Relaxed structures from a DFT study of these cases:
- tris(tert-butoxy)(hydroxy)silane adsorbed on amorphous Si3N4 with 4.3 NH2 and 4.3 NH per nm²
- the reaction Si(OH)(OtBu)3 → C12H27O4Si* + H* (by O-H scission, opening one of the surface's Si-N bonds; Si(OH)(OtBu)3 = tris(tert-butoxy)(hydroxy)silane) on amorphous Si3N4 with 4.3 NH2 and 4.3 NH per nm²
- the reaction NH2* + Si(OH)(OtBu)3 → C12H27O4Si* + NH3 (Si(OH)(OtBu)3 = tris(tert-butoxy)(hydroxy)silane) on amorphous Si3N4 with 4.3 NH2 and 4.3 NH per nm²

They can include metastable forms and reference structures, such as a clean host or a free molecule. Learned potentials proposed many of the starting structures, and made any amorphous part.

A slab (H28N46Si31), relaxed in r2SCAN+rVV10 with the first 39 atoms held:
105
Lattice="10.7284 0 0 0.5929 10.8538 0 0 0 32.5" pbc="T T F"
H 2.188 4.547 6
H 5.754 2.33 6.18
H 10.494 4.26 6.169
H 3.997 7.335 6.398
H 6.981 8.052 6.418
H 3.483 2.948 6.589
H 6.258 10.457 6.727
H 5.228 4.858 6.786
Si 1.007 4.578 6.898
H 1.956 8.568 7.009
H 10.335 1.802 7.178
N 3.734 6.919 7.282
Si 5.192 1.868 7.478
N 3.711 2.662 7.536
N 8.811 6.255 7.483
H 2.967 10.382 7.474
N 5.474 0.144 7.553
H 8.732 0.884 7.606
H 11.187 8.916 7.608
N 0.959 6.191 7.706
Si 7.428 7.49 7.714
N 8.138 0.096 7.828
Si 4.791 5.75 7.882
Si 2.231 7.385 7.867
N 10.335 8.554 8.019
N 1.193 3.546 8.276
Si 10.277 6.88 8.401
N 3.258 10.443 8.433
Si 10.619 2.415 8.501
N 6.178 6.616 8.522
Si 6.696 0.455 8.708
N 6.376 2.136 8.84
Si 2.89 3.427 8.774
Si 9.291 9.658 8.783
Si 8.696 4.95 8.914
N 7.897 8.588 8.904
N 9.094 3.269 8.985
N 3.942 4.813 9.137
N 2.371 7.853 9.543
Si 2.254 0.796 9.613
N 0.534 1.143 9.568
Si 3.473 9.263 9.638
Si 7.492 3.032 9.843
N 9.797 5.963 9.787
N 7.275 4.749 9.897
N 3.077 2.261 9.993
N 4.974 8.64 9.991
Si 6.623 8.931 10.009
Si 6.408 6.203 10.218
N 7.102 10.533 10.341
N 9.649 10.519 10.303
Si 3.918 5.083 10.822
N 3.396 10.564 10.811
Si 10.521 0.268 10.902
Si 1.998 7.078 11.108
N 6.938 7.641 11.147
N 4.997 6.273 11.229
N 2.307 5.348 11.291
N 7.772 2.461 11.465
Si 10.057 5.752 11.45
Si 8.433 10.297 11.488
Si 3.64 2.436 11.62
N 4.634 3.776 11.605
Si 4.782 7.948 11.631
N 0.958 9.686 11.625
N 0.406 7.058 11.728
N 10.532 4.111 11.819
N 3.076 8.016 12.146
N 4.718 1.244 12.23
N 10.448 1.355 12.279
Si 9.423 2.788 12.273
N 8.963 8.823 12.317
Si 4.322 10.699 12.281
Si 1.459 4.264 12.399
Si 10.639 8.553 12.407
Si 6.426 1.741 12.529
H 5.058 4.04 12.486
N 8.75 6.039 12.514
N 2.208 2.684 12.574
Si 7.896 7.49 12.562
N 5.222 9.284 12.696
H 6.186 9.575 12.83
N 7.274 0.285 12.859
Si 2.129 9.351 12.857
Si 1.243 1.398 13.231
H 8.525 5.281 13.151
N 2.905 10.83 13.331
H 8.155 10.834 13.776
N 6.219 2.747 13.895
N 8.989 3.27 13.884
N 1.48 5.022 13.949
N 0.846 8.765 13.875
H 2.051 5.849 14.048
N 6.977 7.408 14.003
H 6.811 3.534 14.103
H 6.238 8.05 14.24
H 8.49 2.593 14.448
H 5.329 2.761 14.366
H 9.813 3.563 14.4
H 0.947 8.025 14.555
N 0.763 1.849 14.831
H 1.558 4.42 14.755
H 7.432 7.036 14.821
H 10.67 1.361 15.165
H 1.501 1.702 15.51

A slab (C12H56N46O4Si32), relaxed in r2SCAN+rVV10 with the first 39 atoms held:
150
Lattice="10.7284 0 0 0.5929 10.8538 0 0 0 32.5" pbc="T T F"
H 2.188 4.547 6
H 5.754 2.33 6.18
H 10.494 4.26 6.169
H 3.997 7.335 6.398
H 6.981 8.052 6.418
H 3.483 2.948 6.589
H 6.258 10.457 6.727
H 5.228 4.858 6.786
Si 1.007 4.578 6.898
H 1.956 8.568 7.009
H 10.335 1.802 7.178
N 3.734 6.919 7.282
Si 5.192 1.868 7.478
N 3.711 2.662 7.536
N 8.811 6.255 7.483
H 2.967 10.382 7.474
N 5.474 0.144 7.553
H 8.732 0.884 7.606
H 11.187 8.916 7.608
N 0.959 6.191 7.706
Si 7.428 7.49 7.714
N 8.138 0.096 7.828
Si 4.791 5.75 7.882
Si 2.231 7.385 7.867
N 10.335 8.554 8.019
N 1.193 3.546 8.276
Si 10.277 6.88 8.401
N 3.258 10.443 8.433
Si 10.619 2.415 8.501
N 6.178 6.616 8.522
Si 6.696 0.455 8.708
N 6.376 2.136 8.84
Si 2.89 3.427 8.774
Si 9.291 9.658 8.783
Si 8.696 4.95 8.914
N 7.897 8.588 8.904
N 9.094 3.269 8.985
N 3.942 4.813 9.137
N 2.371 7.853 9.543
Si 2.222 0.795 9.612
N 0.514 1.108 9.601
Si 3.47 9.265 9.621
Si 7.499 3.033 9.827
N 9.805 5.959 9.779
N 7.264 4.739 9.875
N 3.064 2.255 9.991
N 4.975 8.673 9.997
Si 6.641 8.924 10.03
Si 6.409 6.194 10.209
N 7.146 10.535 10.329
N 9.745 10.4 10.371
Si 3.896 5.125 10.815
N 3.33 10.539 10.814
Si 10.566 0.198 11.054
Si 1.938 7.124 11.122
N 6.987 7.593 11.085
N 4.988 6.305 11.23
N 2.285 5.402 11.285
N 7.812 2.467 11.44
Si 10.022 5.768 11.441
Si 8.439 10.319 11.509
Si 3.657 2.481 11.602
N 4.63 3.826 11.575
Si 4.706 7.965 11.604
N 11.076 7.105 11.735
N 10.532 4.149 11.836
N 3.027 8.03 12.144
N 4.774 1.292 12.159
Si 4.389 10.75 12.208
N 10.516 1.422 12.273
Si 9.45 2.806 12.259
N 0.847 9.701 12.257
Si 1.457 4.312 12.388
N 8.65 5.996 12.434
N 8.837 8.861 12.356
Si 6.474 1.79 12.506
H 5.092 4.038 12.454
Si 7.848 7.488 12.538
N 2.244 2.765 12.576
Si 10.467 8.439 12.645
N 5.247 9.309 12.577
N 7.413 0.415 12.887
Si 2.327 9.374 13.087
Si 1.308 1.461 13.231
H 8.64 5.389 13.247
N 2.437 0.113 13.287
H 5.734 9.149 13.452
H 7.815 10.673 13.682
N 6.195 2.896 13.787
N 9.014 3.228 13.896
N 1.446 5.082 13.948
N 6.952 7.547 14.027
H 2.155 5.797 14.052
H 6.94 3.471 14.151
H 6.316 6.773 14.184
N 10.421 7.854 14.259
H 8.617 2.467 14.435
H 5.419 2.755 14.413
H 9.815 3.589 14.402
H 10.981 7.022 14.412
H 1.519 4.429 14.72
O 2.357 8.827 14.651
N 0.795 1.801 14.842
H 7.595 7.591 14.811
H 5.165 10.638 14.929
H 10.567 1.536 15.028
H 3.76 6.769 15.003
H 10.519 8.489 15.041
H 1.385 1.373 15.548
H 3.608 1.976 15.483
H 4.181 5.271 15.867
C 4.145 6.361 15.94
C 5.378 10.43 15.977
H 5.161 6.737 16.079
H 5.334 9.352 16.142
H 1.357 6.495 16.157
Si 2.366 9.293 16.2
H 6.391 10.774 16.204
C 3.821 1.805 16.541
O 3.02 10.746 16.545
O 0.784 9.394 16.583
H 9.3 0.605 16.723
C 3.777 0.313 16.849
H 4.808 2.21 16.777
H 8.947 9.161 16.868
H 3.075 2.34 17.133
H 1.942 5.103 17.073
C 1.885 6.194 17.062
C 3.281 6.799 17.119
O 3.197 8.235 17.116
C 9.885 0.435 17.63
H 0.073 1.023 17.574
H 9.756 7.916 17.829
C 9.521 8.98 17.78
C 10.802 9.806 17.764
H 1.299 6.515 17.925
C 4.038 0.059 18.328
C 3.96 6.431 18.432
H 9.3 0.778 18.486
H 4.093 5.35 18.504
H 4.941 6.907 18.493
H 4.545 9.849 18.549
H 5.041 0.397 18.598
H 8.901 9.244 18.639
H 3.317 0.606 18.938
C 0.898 9.549 19.02
H 1.83 10.115 18.994
H 1.143 8.491 19.113
H 3.358 6.767 19.278
H 11.061 9.854 19.903

A slab (H28N46Si31), relaxed in r2SCAN+rVV10 with the first 39 atoms held:
105
Lattice="10.7284 0 0 0.5929 10.8538 0 0 0 32.5" pbc="T T F"
H 2.188 4.547 6
H 5.754 2.33 6.18
H 10.494 4.261 6.169
H 3.997 7.335 6.398
H 6.981 8.052 6.418
H 3.483 2.948 6.589
H 6.258 10.457 6.727
H 5.228 4.859 6.786
Si 1.007 4.577 6.898
H 1.956 8.568 7.009
H 10.335 1.802 7.179
N 3.734 6.919 7.282
Si 5.192 1.868 7.478
N 3.711 2.662 7.536
N 8.811 6.255 7.483
H 2.967 10.382 7.474
N 5.474 0.144 7.553
H 8.732 0.884 7.606
H 11.187 8.916 7.608
N 0.959 6.191 7.706
Si 7.428 7.49 7.714
N 8.138 0.096 7.828
Si 4.791 5.75 7.882
Si 2.231 7.385 7.867
N 10.335 8.554 8.019
N 1.193 3.546 8.275
Si 10.277 6.88 8.401
N 3.258 10.443 8.433
Si 10.619 2.415 8.501
N 6.178 6.616 8.522
Si 6.697 0.455 8.707
N 6.376 2.136 8.839
Si 2.889 3.427 8.774
Si 9.291 9.658 8.783
Si 8.696 4.95 8.914
N 7.897 8.588 8.904
N 9.094 3.269 8.985
N 3.942 4.813 9.137
N 2.371 7.853 9.543
Si 2.255 0.796 9.612
N 0.535 1.143 9.567
Si 3.473 9.262 9.64
Si 7.491 3.033 9.843
N 9.797 5.969 9.789
N 7.276 4.75 9.9
N 3.075 2.262 9.995
N 4.975 8.641 9.992
Si 6.624 8.93 10.009
Si 6.405 6.203 10.219
N 7.102 10.532 10.34
N 9.649 10.519 10.304
Si 3.915 5.084 10.822
N 3.395 10.564 10.811
Si 10.523 0.264 10.9
Si 1.999 7.075 11.112
N 6.943 7.638 11.144
N 4.995 6.275 11.228
N 2.299 5.343 11.276
Si 10.055 5.75 11.45
N 7.771 2.461 11.464
Si 8.432 10.297 11.488
Si 3.642 2.438 11.621
N 4.633 3.779 11.609
Si 4.778 7.948 11.632
N 0.957 9.678 11.618
N 10.529 4.109 11.812
N 0.411 7.046 11.759
N 3.076 8.022 12.14
N 4.719 1.245 12.227
N 10.451 1.351 12.276
Si 9.423 2.784 12.269
N 8.963 8.822 12.318
Si 4.325 10.701 12.278
Si 1.462 4.259 12.395
Si 10.638 8.556 12.414
Si 6.426 1.743 12.529
H 5.03 4.053 12.499
N 8.758 6.04 12.527
N 2.209 2.685 12.576
Si 7.895 7.488 12.564
N 5.223 9.286 12.694
H 6.187 9.576 12.83
N 7.276 0.288 12.859
Si 2.133 9.356 12.85
H 8.512 5.269 13.141
Si 1.244 1.399 13.23
N 2.907 10.833 13.327
H 8.148 10.831 13.776
N 6.219 2.741 13.902
N 8.988 3.257 13.882
N 0.844 8.796 13.877
N 1.59 4.961 13.959
N 6.971 7.413 13.999
H 6.796 3.544 14.097
H 1.257 5.906 14.085
H 6.222 8.043 14.235
H 8.46 2.584 14.426
H 5.32 2.767 14.354
H 9.824 3.487 14.409
H 0.944 8.131 14.629
H 1.349 4.373 14.744
N 0.759 1.842 14.833
H 7.386 6.988 14.814
H 10.688 1.321 15.171
H 1.508 1.722 15.505

A slab (C12H53N45O4Si32), relaxed in r2SCAN+rVV10 with the first 39 atoms held:
146
Lattice="10.7284 0 0 0.5929 10.8538 0 0 0 32.5" pbc="T T F"
H 2.188 4.547 6
H 5.754 2.33 6.18
H 10.494 4.261 6.169
H 3.997 7.335 6.398
H 6.981 8.052 6.418
H 3.483 2.948 6.589
H 6.258 10.457 6.727
H 5.228 4.859 6.786
Si 1.007 4.577 6.898
H 1.956 8.568 7.009
H 10.335 1.802 7.179
N 3.734 6.919 7.282
Si 5.192 1.868 7.478
N 3.711 2.662 7.536
N 8.811 6.255 7.483
H 2.967 10.382 7.474
N 5.474 0.144 7.553
H 8.732 0.884 7.606
H 11.187 8.916 7.608
N 0.959 6.191 7.706
Si 7.428 7.49 7.714
N 8.138 0.096 7.828
Si 4.791 5.75 7.882
Si 2.231 7.385 7.867
N 10.335 8.554 8.019
N 1.193 3.546 8.275
Si 10.277 6.88 8.401
N 3.258 10.443 8.433
Si 10.619 2.415 8.501
N 6.178 6.616 8.522
Si 6.697 0.455 8.707
N 6.376 2.136 8.839
Si 2.889 3.427 8.774
Si 9.291 9.658 8.783
Si 8.696 4.95 8.914
N 7.897 8.588 8.904
N 9.094 3.269 8.985
N 3.942 4.813 9.137
N 2.371 7.853 9.543
Si 2.259 0.796 9.614
N 0.539 1.14 9.561
Si 3.482 9.261 9.635
Si 7.495 3.029 9.836
N 9.801 5.964 9.786
N 7.275 4.742 9.894
N 3.078 2.26 9.994
N 4.982 8.645 10.033
Si 6.643 8.916 10.042
Si 6.421 6.2 10.22
N 7.1 10.531 10.341
N 9.643 10.528 10.309
Si 3.913 5.096 10.82
N 3.416 10.56 10.809
Si 10.521 0.27 10.895
Si 1.964 7.064 11.103
N 7.02 7.593 11.115
N 5.005 6.281 11.243
N 2.289 5.342 11.263
Si 10.036 5.746 11.449
N 7.785 2.455 11.452
Si 8.424 10.339 11.505
Si 3.651 2.442 11.619
N 4.628 3.79 11.596
Si 4.714 7.939 11.636
N 0.958 9.681 11.604
N 10.528 4.11 11.809
N 11.111 7.052 11.764
N 3.035 7.99 12.143
N 4.738 1.259 12.228
N 10.475 1.355 12.27
Si 9.431 2.775 12.26
N 8.958 8.857 12.343
Si 4.375 10.699 12.257
Si 1.461 4.254 12.384
Si 10.632 8.575 12.42
Si 6.448 1.76 12.534
H 5.065 4.043 12.473
N 8.73 6.033 12.518
N 2.22 2.688 12.576
Si 7.919 7.515 12.553
N 5.265 9.268 12.641
Si 2.14 9.365 12.824
N 7.383 0.38 12.891
Si 1.264 1.394 13.225
H 8.513 5.281 13.163
N 2.941 10.827 13.312
H 5.372 9.112 13.64
H 7.864 10.654 13.714
N 6.2 2.829 13.849
N 8.995 3.255 13.869
N 0.861 8.811 13.87
N 1.592 4.952 13.951
O 7.12 7.538 13.986
H 6.82 3.594 14.057
H 1.218 5.88 14.088
H 5.308 2.879 14.311
H 8.469 2.578 14.408
H 9.827 3.489 14.402
H 3.833 7.154 14.563
H 0.977 8.125 14.602
H 1.363 4.344 14.726
N 0.78 1.815 14.837
H 9.465 5.904 15.014
H 10.68 1.324 15.154
H 8.524 0.785 15.252
H 1.515 1.644 15.514
Si 7.129 8.036 15.532
H 3.282 9.524 15.451
H 4.845 6.083 15.55
C 4.055 6.838 15.584
O 8.202 9.256 15.604
H 7.667 4.325 15.833
H 6.872 0.93 15.86
O 5.661 8.629 15.9
C 9.706 6.159 16.047
H 3.158 6.361 15.984
C 7.899 0.695 16.143
H 10.047 7.196 16.077
H 10.654 9.852 16.079
H 10.527 5.515 16.374
C 3.414 9.109 16.45
C 4.471 8.013 16.456
O 7.417 6.828 16.572
C 8.606 10.135 16.684
H 2.456 8.717 16.799
H 8.228 1.42 16.89
C 7.97 4.54 16.855
C 8.499 5.963 16.956
C 10.066 9.834 17
H 8.745 3.824 17.14
H 3.716 9.923 17.114
H 7.111 4.408 17.515
H 10.18 8.854 17.465
H 6.691 10.25 17.682
H 10.462 10.579 17.694
H 5.463 6.756 17.922
C 4.732 7.563 17.89
C 7.72 9.972 17.913
H 3.798 7.212 18.335
H 7.726 8.944 18.276
C 8.849 6.281 18.405
H 9.255 7.287 18.503
H 5.104 8.397 18.488
H 8.087 10.621 18.711
H 9.593 5.574 18.778
H 7.957 6.207 19.03

A slab (C12H53N45O4Si32), relaxed in r2SCAN+rVV10 with the first 39 atoms held:
146
Lattice="10.7284 0 0 0.5929 10.8538 0 0 0 32.5" pbc="T T F"
H 2.188 4.547 6
H 5.754 2.33 6.18
H 10.494 4.26 6.169
H 3.997 7.335 6.398
H 6.981 8.052 6.418
H 3.483 2.948 6.589
H 6.258 10.457 6.727
H 5.228 4.858 6.786
Si 1.007 4.578 6.898
H 1.956 8.568 7.009
H 10.335 1.802 7.178
N 3.734 6.919 7.282
Si 5.192 1.868 7.478
N 3.711 2.662 7.536
N 8.811 6.255 7.483
H 2.967 10.382 7.474
N 5.474 0.144 7.553
H 8.732 0.884 7.606
H 11.187 8.916 7.608
N 0.959 6.191 7.706
Si 7.428 7.49 7.714
N 8.138 0.096 7.828
Si 4.791 5.75 7.882
Si 2.231 7.385 7.867
N 10.335 8.554 8.019
N 1.193 3.546 8.275
Si 10.277 6.88 8.401
N 3.258 10.443 8.433
Si 10.619 2.415 8.501
N 6.178 6.616 8.522
Si 6.696 0.455 8.708
N 6.376 2.136 8.839
Si 2.89 3.427 8.774
Si 9.291 9.658 8.783
Si 8.696 4.95 8.914
N 7.897 8.588 8.904
N 9.094 3.269 8.985
N 3.942 4.813 9.137
N 2.371 7.853 9.543
Si 2.259 0.796 9.612
N 0.537 1.134 9.555
Si 3.485 9.259 9.632
Si 7.499 3.028 9.831
N 9.8 5.965 9.79
N 7.275 4.74 9.895
N 3.069 2.265 10.001
N 4.981 8.633 10.016
Si 6.64 8.917 10.04
Si 6.421 6.198 10.216
N 7.101 10.531 10.34
N 9.644 10.518 10.315
Si 3.914 5.102 10.821
N 3.421 10.561 10.804
Si 10.528 0.259 10.891
Si 1.965 7.078 11.109
N 7.03 7.588 11.104
N 5.01 6.283 11.246
N 2.293 5.352 11.282
N 7.798 2.444 11.441
Si 10.038 5.746 11.453
Si 8.422 10.337 11.508
Si 3.651 2.454 11.623
N 4.634 3.795 11.589
Si 4.717 7.943 11.632
N 0.968 9.67 11.594
N 10.526 4.107 11.812
N 11.11 7.057 11.771
N 3.043 8.001 12.146
N 4.739 1.271 12.231
Si 4.377 10.71 12.249
N 10.492 1.35 12.26
Si 9.438 2.762 12.257
Si 1.455 4.265 12.396
Si 10.63 8.583 12.427
N 8.949 8.857 12.367
Si 6.456 1.764 12.519
H 5.091 4.043 12.458
N 8.739 6.03 12.533
Si 7.917 7.503 12.545
N 2.229 2.707 12.597
N 5.28 9.29 12.594
Si 2.144 9.375 12.833
N 7.38 0.382 12.895
Si 1.272 1.399 13.226
H 8.526 5.285 13.188
N 2.948 10.836 13.31
H 5.689 9.241 13.518
H 7.789 10.653 13.703
N 6.221 2.836 13.825
N 8.999 3.192 13.88
O 7.053 7.51 13.946
N 0.85 8.856 13.868
N 1.526 4.987 13.967
H 1.111 5.907 14.04
H 6.88 3.556 14.077
H 5.274 5.721 14.243
H 5.323 2.919 14.27
H 8.505 2.465 14.387
H 9.84 3.394 14.412
H 1.217 4.394 14.728
H 4.205 8.043 14.691
H 0.905 8.278 14.69
N 0.779 1.82 14.835
H 3.865 4.961 14.989
H 4.817 0.907 15.084
H 10.733 1.257 15.169
C 4.85 5.387 15.193
H 9.23 5.475 15.306
H 2.847 7.199 15.421
O 6.643 9.537 15.429
H 1.538 1.72 15.5
Si 7.082 7.967 15.505
H 7.287 1.032 15.572
H 5.503 4.625 15.624
C 3.827 7.633 15.629
H 11.07 6.918 15.986
C 4.681 0.503 16.087
H 4.37 10.746 16.081
C 4.746 6.548 16.167
O 8.55 7.869 16.191
C 8.898 5.466 16.345
H 3.712 8.447 16.348
H 7.836 5.215 16.371
O 6.075 7.066 16.4
C 7.163 0.505 16.518
C 6.482 10.522 16.485
H 8.62 10.714 16.69
H 4.547 1.335 16.783
H 9.45 4.683 16.873
C 9.161 6.822 16.982
C 10.655 7.112 16.977
H 10.845 8.154 17.243
H 7.109 1.249 17.316
H 3.257 5.626 17.426
C 4.253 6.063 17.523
H 0.444 6.464 17.688
H 5.361 9.23 17.82
C 6.248 9.862 17.838
H 4.93 5.305 17.922
H 7.102 9.251 18.13
H 4.205 6.892 18.232
H 7.533 6.76 18.402
C 8.615 6.889 18.403
H 6.108 10.636 18.594
H 8.86 7.85 18.859
H 9.061 6.099 19.012

A slab (C12H56N46O4Si32), relaxed in r2SCAN+rVV10 with the first 39 atoms held:
150
Lattice="10.7284 0 0 0.5929 10.8538 0 0 0 32.5" pbc="T T F"
H 2.188 4.547 6
H 5.754 2.33 6.18
H 10.494 4.26 6.169
H 3.997 7.335 6.398
H 6.981 8.052 6.418
H 3.483 2.948 6.589
H 6.258 10.457 6.727
H 5.228 4.858 6.786
Si 1.007 4.578 6.898
H 1.956 8.568 7.009
H 10.335 1.802 7.178
N 3.734 6.919 7.282
Si 5.192 1.868 7.478
N 3.711 2.662 7.536
N 8.811 6.255 7.483
H 2.967 10.382 7.474
N 5.474 0.144 7.553
H 8.732 0.884 7.606
H 11.187 8.916 7.608
N 0.959 6.191 7.706
Si 7.428 7.49 7.714
N 8.138 0.096 7.828
Si 4.791 5.75 7.882
Si 2.231 7.385 7.867
N 10.335 8.554 8.019
N 1.193 3.546 8.276
Si 10.277 6.88 8.401
N 3.258 10.443 8.433
Si 10.619 2.415 8.501
N 6.178 6.616 8.522
Si 6.696 0.455 8.708
N 6.376 2.136 8.84
Si 2.89 3.427 8.774
Si 9.291 9.658 8.783
Si 8.696 4.95 8.914
N 7.897 8.588 8.904
N 9.094 3.269 8.985
N 3.942 4.813 9.137
N 2.371 7.853 9.543
Si 2.26 0.792 9.618
N 0.538 1.138 9.56
Si 3.488 9.26 9.627
Si 7.496 3.031 9.838
N 9.807 5.949 9.784
N 7.272 4.743 9.888
N 3.076 2.258 9.995
N 4.979 8.622 9.995
Si 6.637 8.921 10.037
Si 6.425 6.202 10.217
N 7.099 10.533 10.347
N 9.64 10.518 10.317
Si 3.927 5.09 10.824
N 3.423 10.554 10.811
Si 10.517 0.278 10.894
Si 1.97 7.064 11.092
N 7.023 7.599 11.105
N 2.306 5.346 11.287
N 5.014 6.28 11.25
Si 10.042 5.739 11.448
N 7.788 2.467 11.457
Si 8.419 10.336 11.519
Si 3.653 2.446 11.619
N 4.637 3.785 11.592
Si 4.714 7.943 11.617
N 0.96 9.697 11.616
N 11.108 7.064 11.712
N 10.53 4.113 11.857
N 3.034 7.986 12.145
N 4.736 1.268 12.248
N 10.479 1.356 12.269
Si 9.429 2.769 12.286
Si 4.374 10.705 12.27
Si 1.463 4.267 12.402
Si 10.633 8.566 12.376
N 8.964 8.86 12.366
Si 6.45 1.775 12.542
H 5.113 3.992 12.467
N 8.723 6.018 12.494
Si 7.921 7.506 12.544
N 2.224 2.697 12.576
N 5.238 9.273 12.605
Si 2.144 9.362 12.825
N 7.355 0.374 12.895
Si 1.268 1.406 13.225
H 8.605 5.348 13.245
N 2.929 10.827 13.319
H 5.897 9.158 13.368
N 6.199 2.917 13.796
H 8.002 10.779 13.8
N 9.004 3.152 13.931
N 1.487 5.073 13.941
N 0.853 8.748 13.872
N 7.038 7.634 14.015
H 2.268 5.706 14.064
H 6.995 3.421 14.164
H 6.365 6.906 14.22
H 8.635 2.343 14.425
H 9.845 3.419 14.435
H 1.015 7.893 14.394
H 5.493 2.711 14.485
H 1.417 4.46 14.744
N 0.79 1.843 14.83
H 7.595 7.82 14.845
H 10.593 9.812 14.895
H 10.761 1.257 15.176
H 4.766 0.675 15.304
H 9.807 6.064 15.303
O 10.025 10.428 15.443
H 1.562 1.766 15.483
H 5.434 9.05 15.524
H 8.241 5.731 16.066
O 7.572 10.516 16.237
C 9.301 5.911 16.259
C 4.894 0.77 16.385
H 0.732 7.628 16.442
O 8.843 8.226 16.487
H 5.402 1.712 16.604
C 5.598 9.142 16.597
Si 9.022 9.847 16.573
H 9.719 5.017 16.726
H 3.903 0.786 16.844
H 9.372 1.769 16.834
H 6.197 8.293 16.93
C 6.299 10.454 16.923
H 4.628 9.106 17.099
H 0.6 0.104 17.192
C 9.483 7.119 17.166
C 10.965 7.399 17.386
H 0.719 6.519 17.818
C 9.212 1.782 17.914
H 8.149 1.934 18.103
H 11.102 8.24 18.065
O 9.542 10.21 18.076
C 0.449 0.257 18.261
H 9.758 2.634 18.325
H 7.71 6.73 18.337
C 6.481 10.586 18.431
C 8.773 6.918 18.499
C 9.699 0.487 18.56
H 1.042 1.117 18.583
H 6.405 0.658 18.684
H 7.057 9.752 18.835
H 1.403 10.228 18.792
H 5.502 10.594 18.914
H 9.196 6.064 19.031
H 8.884 7.808 19.122
C 9.459 0.519 20.064
H 8.404 0.697 20.278
H 10.05 1.307 20.533
H 10.338 10.416 20.504
